Relaxed surfaces of Si2Cu11Au7 (Cm)

Miller indices refer to the conventional cell with roughly a = 8.1 Å, b = 8.1 Å, c = 8.6 Å, beta = 103.5°. A slab's termination, or an adsorbate's site, needn't be the most stable one. Unless it was free, the lattice is the bulk crystal's, which may come from another functional.

A (001) slab (14 Au, 22 Cu and 4 Si atoms), relaxed in r2SCAN with the first 16 atoms held:
40
Lattice="5.8877 0 0 -0.003 5.8877 0 0 0 28.4308" pbc="T T F"
Cu 1.581 1.582 11.519
Cu 4.297 1.57 11.529
Cu 1.568 4.297 11.529
Cu 4.306 4.308 11.538
Au 5.881 5.884 13.083
Au 5.877 2.933 13.216
Au 2.93 5.878 13.216
Au 2.945 2.947 13.394
Cu 4.456 4.458 15.037
Au 4.439 1.405 15.224
Au 1.402 4.439 15.224
Au 1.453 1.454 15.39
Cu 3.088 3.09 16.792
Cu 5.715 3.07 16.841
Cu 3.067 5.717 16.841
Cu 5.733 5.736 16.88
Cu 0.002 0.002 7.339
Au 5.88 2.936 7.326
Au 2.933 5.882 7.326
Au 2.943 2.945 7.463
Cu 4.524 1.344 8.916
Cu 1.356 1.356 8.912
Cu 1.342 4.525 8.916
Cu 4.535 4.537 8.923
Si 2.946 2.947 10.074
Cu 5.874 2.933 10.263
Cu 2.93 5.875 10.263
Si 0.006 0.006 10.42
Si 1.473 1.473 17.94
Cu 4.372 1.465 18.117
Cu 1.463 4.373 18.117
Si 4.387 4.389 18.324
Cu 0.102 0.102 19.448
Cu 2.802 0.094 19.465
Cu 0.093 2.802 19.465
Cu 2.809 2.81 19.476
Au 4.399 4.401 20.913
Au 4.397 1.445 21.099
Au 1.443 4.398 21.099
Au 1.447 1.447 21.3

A (001) slab (28 Au, 44 Cu and 8 Si atoms), relaxed in r2SCAN with the first 40 atoms held:
80
Lattice="5.8877 0 0 0.0061 11.7755 0 0 0 30.0741" pbc="T T F"
Cu 1.571 1.59 11.529
Cu 4.309 1.579 11.538
Cu 1.584 4.306 11.519
Cu 4.3 4.318 11.529
Cu 1.574 7.478 11.529
Cu 4.312 7.467 11.538
Cu 1.587 10.194 11.519
Cu 4.303 10.206 11.529
Au 5.884 0.004 13.083
Au 5.887 5.891 13.083
Au 2.933 0.01 13.216
Au 5.88 2.955 13.216
Au 2.936 5.897 13.216
Au 5.883 8.842 13.216
Au 2.948 2.941 13.394
Au 2.951 8.829 13.394
Cu 4.459 1.43 15.037
Cu 4.462 7.317 15.037
Au 1.405 1.448 15.224
Au 4.442 4.483 15.224
Au 1.408 7.336 15.224
Au 4.445 10.371 15.224
Au 1.456 4.434 15.39
Au 1.459 10.321 15.39
Cu 3.07 0.171 16.841
Cu 3.091 2.798 16.792
Cu 5.718 2.818 16.841
Cu 3.073 6.059 16.841
Cu 3.094 8.686 16.792
Cu 5.721 8.705 16.841
Cu 5.736 0.152 16.88
Cu 5.739 6.04 16.88
Si 1.473 4.417 17.964
Si 1.476 10.305 17.964
Cu 1.463 1.512 18.145
Cu 4.378 4.426 18.145
Cu 1.466 7.4 18.145
Cu 4.381 10.314 18.145
Si 4.396 1.493 18.36
Si 4.399 7.381 18.36
Au 2.937 0.013 7.291
Au 5.881 2.796 7.344
Au 5.885 8.99 7.349
Cu 0.001 0 7.385
Au 2.944 5.892 7.359
Au 2.943 3.012 7.477
Au 2.946 8.768 7.476
Cu 1.404 1.351 8.942
Cu 1.291 4.553 8.871
Cu 4.59 4.558 8.878
Cu 1.29 7.232 8.881
Cu 4.596 7.226 8.888
Cu 1.425 10.434 8.937
Cu 4.467 10.446 8.943
Cu 4.479 1.339 8.953
Si 2.948 2.974 10.079
Si 2.952 8.795 10.079
Cu 5.878 2.945 10.246
Cu 2.937 5.898 10.215
Cu 5.881 8.854 10.242
Cu 2.932 0.013 10.313
Si 0.006 5.883 10.397
Si 0.014 11.769 10.413
Cu 0.092 3.082 19.478
Cu 2.815 3.074 19.483
Cu 0.108 5.764 19.451
Cu 2.804 5.788 19.484
Cu 0.101 8.98 19.498
Cu 0.109 11.692 19.452
Cu 2.805 11.688 19.483
Cu 2.814 8.965 19.561
Au 4.396 1.51 20.956
Au 4.455 7.3 20.962
Au 1.444 1.513 21.133
Au 4.399 4.413 21.135
Au 1.401 7.295 21.162
Au 4.453 10.424 21.159
Au 1.451 4.407 21.33
Au 1.403 10.422 21.38
Cu 3.011 8.779 22.404

A (11-2) slab (21 Au, 33 Cu and 6 Si atoms), relaxed in r2SCAN with the first 24 atoms held:
60
Lattice="5.8877 0 0 -1.4923 12.9881 0 0 0 24.6213" pbc="T T F"
Au 2.888 2.899 10.165
Cu 0.054 2.8 10.324
Au 4.431 0.6 10.703
Au 1.475 0.481 10.836
Si -0.012 9.442 11.246
Cu 4.29 11.359 11.341
Cu 2.943 9.296 11.406
Cu 1.575 11.362 11.356
Cu 1.311 7.465 11.642
Cu 4.571 7.451 11.692
Au 2.936 5.3 11.804
Au 0.034 5.159 11.906
Au 4.416 2.814 12.634
Au 1.48 2.737 12.742
Cu 3.054 0.532 13.005
Cu 5.792 0.546 13.005
Cu 1.328 9.601 13.237
Cu -0.032 11.651 13.221
Cu 4.55 9.562 13.257
Si 2.95 11.548 13.369
Au 2.885 7.563 13.758
Cu 0.051 7.464 13.918
Au 4.428 5.264 14.297
Au 1.472 5.145 14.429
Au 2.922 8.737 7.219
Au -0.006 8.657 7.355
Si -0.072 4.702 7.668
Cu 1.548 6.556 7.745
Cu 4.307 6.591 7.75
Cu 2.992 4.532 7.857
Cu 1.26 2.764 8.077
Cu 4.614 2.691 8.171
Au 0.054 0.47 8.275
Au 2.923 0.626 8.255
Au 2.907 11.183 8.946
Au 0.003 11.129 9.089
Cu 1.547 8.935 9.444
Cu 4.317 8.957 9.431
Cu 1.33 4.925 9.635
Cu -0.03 6.99 9.648
Cu 4.547 4.903 9.707
Si 2.943 6.908 9.795
Cu -0.09 2.985 14.851
Cu 4.364 0.998 14.972
Si 1.555 1.084 15.025
Cu 3.055 3.082 14.971
Cu 1.39 11.981 15.107
Cu -1.385 12.072 15.198
Au 2.947 9.878 15.527
Au 0.007 9.84 15.63
Au 4.408 7.558 16.215
Au 1.471 7.432 16.26
Cu 3.092 5.254 16.577
Cu -0.121 5.389 16.577
Cu 1.361 3.459 16.764
Cu 0.006 1.417 16.89
Cu 3.006 1.612 17.002
Si 4.575 3.409 16.953
Cu 0.108 12.542 17.069
Au 2.845 12.354 17.206
